Relaxed crystal structures

BaGa2MoS6 (P63/mcm), relaxed in r2SCAN:
{"group": "P6_3/mcm", "cell": {"a": 6.185, "c": 14.999}, "sites": [["Ba", "2a", 0, 0, 0.25], ["Ga", "4d", "1/3", "2/3", 0], ["Mo", "2b", 0, 0, 0], ["S", "12k", 0.3322, 0, 0.0896]]}

BaGa2MoS6 (P21), relaxed in r2SCAN:
{"group": "P2_1", "cell": {"a": 6.177, "b": 11.08, "c": 29.707, "beta": 89.88}, "sites": [["Ba", "2a", 0.2501, 0.2502, 0.4999], ["Ba", "2a", 0.2514, 0.25, 0.3173], ["Ba", "2a", 0.752, 0.7503, 0.3158], ["Ba", "2a", 0.2582, 0.2506, 0.1511], ["Ga", "2a", 0.2495, -0.0107, 0.4083], ["Ga", "2a", 0.7515, 0.0095, 0.4083], ["Ga", "2a", 0.2525, 0.5111, 0.4084], ["Ga", "2a", 0.7504, 0.4909, 0.4084], ["Ga", "2a", 0.2418, -0.0177, 0.2261], ["Ga", "2a", 0.7399, -0.0026, 0.2236], ["Ga", "2a", 0.2653, 0.5176, 0.2265], ["Ga", "2a", 0.7675, 0.5026, 0.2239], ["Mo", "2a", 0.0006, -0.0006, -0.0003], ["Mo", "2a", 0.4992, -0.0007, 0.0001], ["Mo", "2a", 0.25, 0.2498, -0.0005], ["Mo", "2a", 0.7502, 0.2503, -0.0005], ["S", "2a", -0.0013, 0.1652, 0.0522], ["S", "2a", 0.5004, 0.1655, 0.0522], ["S", "2a", 0.2502, 0.4156, 0.0525], ["S", "2a", 0.7491, 0.4152, 0.0529], ["S", "2a", -0.0006, 0.6655, 0.0532], ["S", "2a", 0.4996, 0.6653, 0.0531], ["S", "2a", 0.2489, 0.9158, 0.053], ["S", "2a", 0.7498, 0.9157, 0.0529], ["S", "2a", 0, 0, 0.4659], ["S", "2a", 0.001, 0, 0.3508], ["S", "2a", 0.5008, 0.5004, 0.4659], ["S", "2a", 0.5022, 0.5004, 0.3509], ["S", "2a", 0.4862, 0.1533, 0.4082], ["S", "2a", 0.5151, 0.8459, 0.4083], ["S", "2a", 0.0158, 0.3471, 0.4083], ["S", "2a", -0.0131, 0.6545, 0.4083], ["S", "2a", 0.495, -0.0052, 0.2822], ["S", "2a", 0.4863, 0.003, 0.1671], ["S", "2a", 0.0109, 0.5059, 0.2826], ["S", "2a", 0.0217, 0.4958, 0.1674], ["S", "2a", 0.0003, 0.1477, 0.2279], ["S", "2a", -0.0192, 0.8411, 0.2219], ["S", "2a", 0.5073, 0.3524, 0.2288], ["S", "2a", 0.5262, 0.6587, 0.222]]}

BaGa2MoS6 (C2/c), relaxed in r2SCAN:
{"group": "C2/c", "cell": {"a": 12.757, "b": 10.953, "c": 6.948, "beta": 105.96}, "sites": [["Ba", "4e", 0, 0.1776, 0.25], ["Ga", "8f", 0.2207, 0.0926, 0.7988], ["Mo", "4e", 0, 0.6022, 0.25], ["S", "8f", 0.0954, 0.4164, 0.1189], ["S", "8f", 0.1391, 0.2799, 0.6828], ["S", "8f", 0.141, 0.0274, 0.0302]]}

MgGa2MoS6 (C2/c), relaxed in r2SCAN:
{"group": "C2/c", "cell": {"a": 12.005, "b": 10.741, "c": 6.436, "beta": 100.43}, "sites": [["Mg", "4e", 0, 0.2324, 0.25], ["Ga", "8f", 0.1967, 0.0883, 0.8207], ["Mo", "4e", 0, 0.6053, 0.25], ["S", "8f", 0.1071, 0.4159, 0.1202], ["S", "8f", 0.1248, 0.2594, 0.6269], ["S", "8f", 0.133, 0.0802, 0.1271]]}

BaGa2MoS6 (P1), relaxed in r2SCAN:
{"group": "P1", "cell": {"a": 6.175, "b": 6.328, "c": 57.74, "alpha": 89.94, "beta": 90.06, "gamma": 60.87}, "sites": [["Mo", "1a", 0.3333, 0.3333, 0], ["Mo", "1a", 0.8331, 0.3336, 0.0002], ["Mo", "1a", 0.3333, 0.8336, 0], ["Mo", "1a", 0.8331, 0.8335, 0], ["Mo", "1a", 0.0071, -0.001, 0.1116], ["Mo", "1a", 0.4961, 0.0004, 0.1116], ["Mo", "1a", -0.0012, 0.5042, 0.1116], ["Mo", "1a", 0.4911, 0.5187, 0.1115], ["S", "1a", 0.1684, 0.1644, 0.0272], ["S", "1a", 0.6675, 0.1642, 0.0272], ["S", "1a", 0.1679, 0.6645, 0.0271], ["S", "1a", 0.6675, 0.6653, 0.0272], ["S", "1a", 0.1655, 0.1663, 0.9729], ["S", "1a", 0.6675, 0.1662, 0.9729], ["S", "1a", 0.1668, 0.6657, 0.9728], ["S", "1a", 0.6674, 0.6645, 0.9729], ["S", "1a", 0.3331, 0.3372, 0.0846], ["S", "1a", 0.8308, 0.3364, 0.0846], ["S", "1a", 0.3312, 0.8398, 0.0836], ["S", "1a", 0.8328, 0.8361, 0.0845], ["S", "1a", 0.336, 0.3349, 0.1387], ["S", "1a", 0.8305, 0.3348, 0.1385], ["S", "1a", 0.3333, 0.8388, 0.1398], ["S", "1a", 0.8322, 0.8371, 0.1386], ["Ba", "1a", -0.0111, 0.5053, 0.1838], ["Ba", "1a", -0.0137, 0.504, 0.2782], ["Ba", "1a", -0.0117, 0.5021, 0.3727], ["Ba", "1a", -0.0099, 0.5003, 0.4671], ["Ba", "1a", -0.0082, 0.4985, 0.5616], ["Ba", "1a", -0.0063, 0.4967, 0.656], ["Ba", "1a", -0.0046, 0.4949, 0.7505], ["Ba", "1a", -0.003, 0.4931, 0.845], ["Ga", "1a", 0.2435, 0.9849, 0.2303], ["Ga", "1a", 0.7282, 0.0252, 0.2304], ["Ga", "1a", 0.2483, 0.983, 0.3245], ["Ga", "1a", 0.7265, 0.023, 0.3245], ["Ga", "1a", 0.2483, 0.9811, 0.419], ["Ga", "1a", 0.73, 0.0214, 0.419], ["Ga", "1a", 0.2519, 0.9794, 0.5135], ["Ga", "1a", 0.73, 0.0194, 0.5134], ["Ga", "1a", 0.2519, 0.9775, 0.6079], ["Ga", "1a", 0.7336, 0.0178, 0.6079], ["Ga", "1a", 0.2555, 0.9758, 0.7024], ["Ga", "1a", 0.7336, 0.0158, 0.7024], ["Ga", "1a", 0.2555, 0.9737, 0.7968], ["Ga", "1a", 0.737, 0.0142, 0.7968], ["Ga", "1a", 0.254, 0.9768, 0.8905], ["Ga", "1a", 0.7424, 0.008, 0.8905], ["S", "1a", -0.0158, 0.0067, 0.2004], ["S", "1a", -0.0128, 0.0037, 0.2598], ["S", "1a", 0.3186, 0.3123, 0.2298], ["S", "1a", 0.653, 0.698, 0.2296], ["S", "1a", 0.4869, 0.0038, 0.2946], ["S", "1a", 0.488, 0.0025, 0.3538], ["S", "1a", 0.8479, 0.3112, 0.3243], ["S", "1a", 0.127, 0.6949, 0.3243], ["S", "1a", -0.0114, 0.0018, 0.3891], ["S", "1a", -0.0103, 0.0007, 0.4483], ["S", "1a", 0.3211, 0.3093, 0.4188], ["S", "1a", 0.6572, 0.6931, 0.4188], ["S", "1a", 0.4904, 0, 0.4835], ["S", "1a", 0.4915, -0.0011, 0.5427], ["S", "1a", 0.8514, 0.3075, 0.5132], ["S", "1a", 0.1305, 0.6914, 0.5132], ["S", "1a", -0.0078, -0.0018, 0.578], ["S", "1a", -0.0067, -0.0029, 0.6372], ["S", "1a", 0.3247, 0.3057, 0.6077], ["S", "1a", 0.6608, 0.6895, 0.6077], ["S", "1a", 0.494, -0.0036, 0.6724], ["S", "1a", 0.4951, -0.0048, 0.7317], ["S", "1a", 0.855, 0.3039, 0.7021], ["S", "1a", 0.1341, 0.6878, 0.7021], ["S", "1a", -0.0043, -0.0054, 0.7669], ["S", "1a", -0.0032, -0.0066, 0.8261], ["S", "1a", 0.328, 0.3021, 0.7966], ["S", "1a", 0.6645, 0.6858, 0.7966], ["S", "1a", 0.4976, -0.0071, 0.8608], ["S", "1a", 0.4986, -0.0077, 0.9197], ["S", "1a", 0.8563, 0.2997, 0.8914], ["S", "1a", 0.1402, 0.685, 0.8914]]}

BaGa2MoS6 (Pc), relaxed in r2SCAN:
{"group": "Pc", "cell": {"a": 6.167, "b": 29.688, "c": 11.092, "beta": 89.62}, "sites": [["Ba", "2a", 0.2505, 0.5, 0.2502], ["Ba", "2a", 0.25, 0.3173, 0.25], ["Ba", "2a", 0.2508, 0.3166, 0.7502], ["Ba", "2a", 0.2534, 0.1511, 0.2505], ["Ga", "2a", 0.2507, 0.4085, 0], ["Ga", "2a", 0.751, 0.4086, -0.0005], ["Ga", "2a", 0.2501, 0.4085, 0.5004], ["Ga", "2a", 0.7499, 0.4086, 0.5008], ["Ga", "2a", 0.2446, 0.2243, -0.0123], ["Ga", "2a", 0.7439, 0.2261, -0.0091], ["Ga", "2a", 0.2566, 0.2246, 0.5123], ["Ga", "2a", 0.7576, 0.2264, 0.5092], ["Mo", "2a", -0.0069, -0.0003, 0.0007], ["Mo", "2a", 0.4944, 0.0001, 0.0006], ["Mo", "2a", 0.2437, -0.0005, 0.251], ["Mo", "2a", 0.7439, -0.0005, 0.2518], ["S", "2a", -0.0067, 0.0522, 0.1664], ["S", "2a", 0.4951, 0.0522, 0.1668], ["S", "2a", 0.2447, 0.0525, 0.4168], ["S", "2a", 0.7437, 0.0529, 0.4165], ["S", "2a", -0.0061, 0.0532, 0.6667], ["S", "2a", 0.4944, 0.0532, 0.6665], ["S", "2a", 0.2437, 0.0529, 0.917], ["S", "2a", 0.7445, 0.0531, 0.9171], ["S", "2a", 0.0029, 0.4661, 0.0005], ["S", "2a", 0.0023, 0.351, 0.0004], ["S", "2a", 0.4979, 0.4662, 0.4999], ["S", "2a", 0.4986, 0.351, 0.4998], ["S", "2a", 0.4976, 0.4083, 0.1543], ["S", "2a", 0.5001, 0.4086, 0.8454], ["S", "2a", 0.0032, 0.4084, 0.346], ["S", "2a", 0.0008, 0.4086, 0.655], ["S", "2a", 0.4897, 0.2826, -0.0047], ["S", "2a", 0.4968, 0.1674, 0.0049], ["S", "2a", 0.0116, 0.2829, 0.5051], ["S", "2a", 0.0043, 0.1677, 0.4942], ["S", "2a", -0.0048, 0.2276, 0.1474], ["S", "2a", -0.0049, 0.2236, 0.8398], ["S", "2a", 0.5065, 0.2282, 0.3527], ["S", "2a", 0.5061, 0.2236, 0.6601]]}

BaGa2MoS6 (P21), relaxed in r2SCAN:
{"group": "P2_1", "cell": {"a": 6.225, "b": 10.962, "c": 29.526, "beta": 89.92}, "sites": [["Ba", "2a", 0.2501, 0.2504, 0.5001], ["Ba", "2a", 0.2513, 0.2511, 0.3175], ["Ba", "2a", 0.75, 0.75, 0.3116], ["Ba", "2a", 0.2478, 0.2417, 0.1516], ["Ga", "2a", 0.2512, -0.0132, 0.4082], ["Ga", "2a", 0.7552, 0.0098, 0.4081], ["Ga", "2a", 0.2497, 0.5141, 0.4084], ["Ga", "2a", 0.7459, 0.4909, 0.4082], ["Ga", "2a", 0.8136, 0.3921, 0.2262], ["Ga", "2a", 0.6907, 0.1071, 0.2271], ["Ga", "2a", 0.1721, 0.8786, 0.2206], ["Ga", "2a", 0.3328, 0.6184, 0.2197], ["Mo", "2a", 0.0009, -0.0053, -0.0001], ["Mo", "2a", 0.4989, -0.0054, -0.0001], ["Mo", "2a", 0.25, 0.2445, -0.0005], ["Mo", "2a", 0.7502, 0.2452, -0.0004], ["S", "2a", -0.0008, 0.1608, 0.0526], ["S", "2a", 0.5003, 0.1608, 0.0526], ["S", "2a", 0.2498, 0.4112, 0.0529], ["S", "2a", 0.7497, 0.4108, 0.0532], ["S", "2a", -0.0004, 0.661, 0.0536], ["S", "2a", 0.4996, 0.661, 0.0536], ["S", "2a", 0.2495, 0.9112, 0.0535], ["S", "2a", 0.7496, 0.9113, 0.0532], ["S", "2a", 0.0025, -0.0009, 0.466], ["S", "2a", 0.0038, -0.001, 0.3505], ["S", "2a", 0.4977, 0.5018, 0.4661], ["S", "2a", 0.4981, 0.5016, 0.3506], ["S", "2a", 0.4871, 0.1527, 0.4079], ["S", "2a", 0.5194, 0.8448, 0.4065], ["S", "2a", 0.0141, 0.348, 0.408], ["S", "2a", -0.0186, 0.656, 0.4066], ["S", "2a", 0.7524, 0.2506, 0.2822], ["S", "2a", 0.7482, 0.249, 0.1676], ["S", "2a", 0.2499, 0.7468, 0.2791], ["S", "2a", 0.2552, 0.7507, 0.1627], ["S", "2a", 0.1847, 0.4241, 0.2272], ["S", "2a", 0.6945, 0.5818, 0.2194], ["S", "2a", 0.321, 0.0719, 0.2302], ["S", "2a", 0.8111, 0.9177, 0.2195]]}

BaGa2MoS6 (P1), relaxed in r2SCAN:
{"group": "P1", "cell": {"a": 6.173, "b": 8.186, "c": 31.548, "alpha": 87.02, "beta": 85.97, "gamma": 82.42}, "sites": [["Mo", "1a", 0, 0, 0], ["Mo", "1a", 0.4999, 0.0002, -0.0002], ["Mo", "1a", 0.1668, 0.3332, -0.0004], ["Mo", "1a", 0.6669, 0.3335, -0.0005], ["Mo", "1a", 0.3336, 0.6666, -0.0006], ["Mo", "1a", 0.8334, 0.6666, -0.0005], ["S", "1a", 0.9249, 0.2137, 0.0499], ["S", "1a", 0.4254, 0.2135, 0.0498], ["S", "1a", 0.0921, 0.5465, 0.0498], ["S", "1a", 0.5916, 0.5467, 0.0496], ["S", "1a", 0.2592, 0.8788, 0.0498], ["S", "1a", 0.7582, 0.8793, 0.05], ["S", "1a", 0.9588, 0.2289, 0.9496], ["S", "1a", 0.4584, 0.2298, 0.9494], ["S", "1a", 0.125, 0.563, 0.9493], ["S", "1a", 0.6252, 0.5633, 0.9493], ["S", "1a", 0.291, 0.8974, 0.9496], ["S", "1a", 0.7918, 0.897, 0.9496], ["Ba", "1a", 0.365, 0.6868, 0.2006], ["Ba", "1a", 0.3275, 0.1677, 0.3145], ["Ba", "1a", 0.2859, 0.6466, 0.4403], ["Ba", "1a", 0.2467, 0.1267, 0.5589], ["Ba", "1a", 0.2051, 0.6056, 0.6848], ["Ba", "1a", 0.1676, 1.0864, 0.7987], ["Ga", "1a", 0.368, 0.1883, 0.1914], ["Ga", "1a", 0.8664, 0.1875, 0.1964], ["Ga", "1a", 0.3257, 0.6668, 0.3196], ["Ga", "1a", 0.8267, 0.6673, 0.3167], ["Ga", "1a", 0.2869, 0.1471, 0.4373], ["Ga", "1a", 0.786, 0.1466, 0.4401], ["Ga", "1a", 0.2457, 0.6261, 0.562], ["Ga", "1a", 0.7466, 0.6266, 0.5592], ["Ga", "1a", 0.2068, 0.1064, 0.6797], ["Ga", "1a", 0.7059, 0.1059, 0.6826], ["Ga", "1a", 0.1645, 0.5849, 0.8078], ["Ga", "1a", 0.6662, 0.5858, 0.8029], ["S", "1a", 1.0914, 0.3404, 0.2312], ["S", "1a", 0.1491, 1.0373, 0.1586], ["S", "1a", 0.6086, 0.3504, 0.1586], ["S", "1a", 0.6184, 1.0229, 0.2312], ["S", "1a", 1.0717, 0.8267, 0.2807], ["S", "1a", 0.0837, 0.512, 0.3564], ["S", "1a", 0.5435, 0.8092, 0.3564], ["S", "1a", 0.6055, 0.5199, 0.2807], ["S", "1a", 1.0075, 0.2939, 0.4761], ["S", "1a", 0.0694, 1.0062, 0.3999], ["S", "1a", 0.5291, 0.3005, 0.3999], ["S", "1a", 0.5406, 0.9872, 0.4761], ["S", "1a", 0.9919, 0.786, 0.5231], ["S", "1a", 0.0035, 0.4728, 0.5994], ["S", "1a", 0.4632, 0.767, 0.5994], ["S", "1a", 0.5251, 0.4793, 0.5231], ["S", "1a", 0.9271, 0.2533, 0.7186], ["S", "1a", -0.0109, 0.964, 0.6429], ["S", "1a", 0.4489, 0.2612, 0.6429], ["S", "1a", 0.4609, 0.9465, 0.7186], ["S", "1a", 0.9141, 0.7504, 0.7681], ["S", "1a", -0.076, 0.4228, 0.8407], ["S", "1a", 0.3834, 0.7359, 0.8407], ["S", "1a", 0.4412, 0.4329, 0.7681]]}

BaGa2MoS6 (P21), relaxed in r2SCAN:
{"group": "P2_1", "cell": {"a": 6.263, "b": 10.851, "c": 29.916, "beta": 90}, "sites": [["Ba", "2a", 0.25, 0.2501, 0.5002], ["Ba", "2a", 0.2495, 0.25, 0.3204], ["Ba", "2a", 0.7497, 0.7501, 0.3141], ["Ba", "2a", 0.2534, 0.2522, 0.15], ["Ga", "2a", 0.2493, -0.0126, 0.4087], ["Ga", "2a", 0.7522, 0.0086, 0.4085], ["Ga", "2a", 0.2506, 0.5128, 0.4087], ["Ga", "2a", 0.7476, 0.4916, 0.4085], ["Ga", "2a", 0.6386, 0.115, 0.2276], ["Ga", "2a", 0.8625, 0.3856, 0.2276], ["Ga", "2a", 0.1394, 0.6247, 0.2224], ["Ga", "2a", 0.3603, 0.8766, 0.2224], ["Mo", "2a", 0.0008, -0.0015, -0.0002], ["Mo", "2a", 0.4994, -0.0014, 0.0002], ["Mo", "2a", 0.25, 0.249, -0.0004], ["Mo", "2a", 0.7499, 0.2494, -0.0004], ["S", "2a", -0.0009, 0.1653, 0.052], ["S", "2a", 0.5008, 0.1658, 0.0521], ["S", "2a", 0.2505, 0.4159, 0.0522], ["S", "2a", 0.7495, 0.4154, 0.0525], ["S", "2a", -0.0001, 0.6654, 0.0529], ["S", "2a", 0.5002, 0.6652, 0.0528], ["S", "2a", 0.2498, 0.9157, 0.0529], ["S", "2a", 0.7504, 0.9156, 0.0527], ["S", "2a", 0.0007, -0.001, 0.4656], ["S", "2a", 0.0004, -0.0007, 0.3519], ["S", "2a", 0.4991, 0.5012, 0.4656], ["S", "2a", 0.4994, 0.5008, 0.3519], ["S", "2a", 0.4866, 0.154, 0.4091], ["S", "2a", 0.5154, 0.8428, 0.4077], ["S", "2a", 0.0132, 0.3462, 0.4092], ["S", "2a", -0.0155, 0.6574, 0.4077], ["S", "2a", 0.4928, -0.004, 0.2817], ["S", "2a", 0.5031, 0.0092, 0.1677], ["S", "2a", 0.0084, 0.5047, 0.2817], ["S", "2a", -0.0048, 0.4922, 0.1677], ["S", "2a", 0.9866, 0.1799, 0.2299], ["S", "2a", 0.5148, 0.3209, 0.2307], ["S", "2a", 0.4903, 0.6786, 0.2217], ["S", "2a", 0.0094, 0.8225, 0.2219]]}

BaGa2MoS6 (P1), relaxed in r2SCAN:
{"group": "P1", "cell": {"a": 6.197, "b": 11.032, "c": 29.706, "alpha": 90.02, "beta": 89.88, "gamma": 89.53}, "sites": [["Ba", "1a", 0.25, 0.25, 0.5], ["Ba", "1a", 0.7501, 0.7498, 0.4994], ["Ba", "1a", 0.2513, 0.249, 0.3187], ["Ba", "1a", 0.7524, 0.7502, 0.3181], ["Ba", "1a", 0.7483, 0.7499, 0.6827], ["Ba", "1a", 0.2477, 0.2501, 0.6846], ["Ba", "1a", 0.2592, 0.2506, 0.1524], ["Ba", "1a", 0.7419, 0.7508, 0.8495], ["Ga", "1a", 0.8228, 0.3861, 0.4091], ["Ga", "1a", 0.679, 0.1134, 0.4093], ["Ga", "1a", 0.186, 0.8872, 0.4091], ["Ga", "1a", 0.3164, 0.6122, 0.4089], ["Ga", "1a", 0.7498, 0.4876, 0.5926], ["Ga", "1a", 0.246, 0.5109, 0.5925], ["Ga", "1a", 0.7479, 0.0124, 0.5925], ["Ga", "1a", 0.2518, 0.9891, 0.5924], ["Ga", "1a", 0.2471, 0.9794, 0.2266], ["Ga", "1a", 0.7431, 0.9972, 0.224], ["Ga", "1a", 0.2602, 0.5196, 0.2273], ["Ga", "1a", 0.7646, 0.5019, 0.2246], ["Ga", "1a", 0.7583, 0.4825, 0.7742], ["Ga", "1a", 0.2603, 0.4974, 0.7768], ["Ga", "1a", 0.7343, 0.0173, 0.7738], ["Ga", "1a", 0.2321, 0.0027, 0.7765], ["Mo", "1a", 0.0022, 0.0004, 0.0005], ["Mo", "1a", 0.5008, 0.0003, 0.0009], ["Mo", "1a", 0.2516, 0.2508, 0.0003], ["Mo", "1a", 0.7518, 0.2513, 0.0003], ["Mo", "1a", 0.001, 0.5004, 0.0011], ["Mo", "1a", 0.5024, 0.5003, 0.0007], ["Mo", "1a", 0.2515, 0.7513, 0.0012], ["Mo", "1a", 0.7517, 0.7508, 0.0013], ["S", "1a", 0.0008, 0.1664, 0.053], ["S", "1a", 0.5024, 0.1668, 0.053], ["S", "1a", 0.2523, 0.4168, 0.0534], ["S", "1a", 0.7512, 0.4164, 0.0537], ["S", "1a", 0.0014, 0.6667, 0.054], ["S", "1a", 0.5016, 0.6665, 0.0539], ["S", "1a", 0.2509, 0.917, 0.0538], ["S", "1a", 0.7519, 0.9169, 0.0537], ["S", "1a", 0.0027, 0.1667, 0.9476], ["S", "1a", 0.5025, 0.1664, 0.9477], ["S", "1a", 0.2523, 0.4168, 0.9479], ["S", "1a", 0.7532, 0.4169, 0.9478], ["S", "1a", 0.0034, 0.6663, 0.9486], ["S", "1a", 0.5017, 0.6667, 0.9486], ["S", "1a", 0.253, 0.9163, 0.9479], ["S", "1a", 0.7518, 0.9167, 0.9483], ["S", "1a", 0.7503, 0.25, 0.4662], ["S", "1a", 0.7511, 0.2495, 0.3521], ["S", "1a", 0.2505, 0.7495, 0.4662], ["S", "1a", 0.252, 0.7499, 0.352], ["S", "1a", 0.1914, 0.419, 0.409], ["S", "1a", 0.6867, 0.5784, 0.4089], ["S", "1a", 0.3104, 0.0804, 0.4092], ["S", "1a", 0.8157, 0.9213, 0.4091], ["S", "1a", -0.0023, 0.4993, 0.5351], ["S", "1a", -0.0023, 0.4998, 0.6501], ["S", "1a", 0.5012, 0.0005, 0.535], ["S", "1a", 0.4989, 0.0002, 0.65], ["S", "1a", 0.5128, 0.6529, 0.5915], ["S", "1a", 0.4831, 0.346, 0.5919], ["S", "1a", 0.985, 0.847, 0.5915], ["S", "1a", 0.0147, 0.1539, 0.5918], ["S", "1a", 0.4996, 0.9958, 0.2825], ["S", "1a", 0.4899, 0.0008, 0.1674], ["S", "1a", 0.0067, 0.5039, 0.2832], ["S", "1a", 0.0184, 0.4971, 0.168], ["S", "1a", 1.0042, 0.1459, 0.2289], ["S", "1a", 0.9845, 0.8397, 0.2241], ["S", "1a", 0.5035, 0.3534, 0.2303], ["S", "1a", 0.5228, 0.6593, 0.2243], ["S", "1a", 0.5049, 0.4945, 0.7182], ["S", "1a", 0.5138, 0.5034, 0.8332], ["S", "1a", 0.9888, 0.0059, 0.7178], ["S", "1a", 0.9779, 0.9956, 0.8328], ["S", "1a", -0.0018, 0.6481, 0.7724], ["S", "1a", 0.021, 0.3409, 0.7786], ["S", "1a", 0.494, 0.8519, 0.7715], ["S", "1a", 0.4717, 0.1589, 0.7785]]}

BaGa2MoS6 (P-1), relaxed in r2SCAN:
{"group": "P-1", "cell": {"a": 6.435, "b": 6.465, "c": 27.476, "alpha": 85.75, "beta": 89.74, "gamma": 60.67}, "sites": [["Ba", "2i", 0.0096, 0.4706, 0.1693], ["Ba", "2i", 0.0429, 0.3886, 0.3584], ["Ga", "2i", 0.2704, 0.8574, 0.9246], ["Ga", "2i", 0.3391, 0.843, 0.2636], ["Ga", "2i", 0.3872, 0.8796, 0.7366], ["Ga", "2i", 0.4157, 0.7694, 0.075], ["Mo", "2i", 0.0139, 0.7874, 0.4978], ["Mo", "2i", 0.4541, 0.7345, 0.5029], ["S", "2i", 0.0545, 0.8403, 0.7365], ["S", "2i", 0.0936, 0.0822, 0.0988], ["S", "2i", 0.1692, 0.8937, 0.565], ["S", "2i", 0.1847, 0.3955, 0.5462], ["S", "2i", 0.2462, 0.2095, 0.9332], ["S", "2i", 0.2968, 0.5129, 0.2647], ["S", "2i", 0.3178, 0.6019, 0.4384], ["S", "2i", 0.3269, 0.6397, 0.003], ["S", "2i", 0.3346, 0.0963, 0.4509], ["S", "2i", 0.4596, 0.0956, 0.6748], ["S", "2i", 0.481, 0.0475, 0.7984], ["S", "2i", 0.497, 0.5669, 0.8756]]}
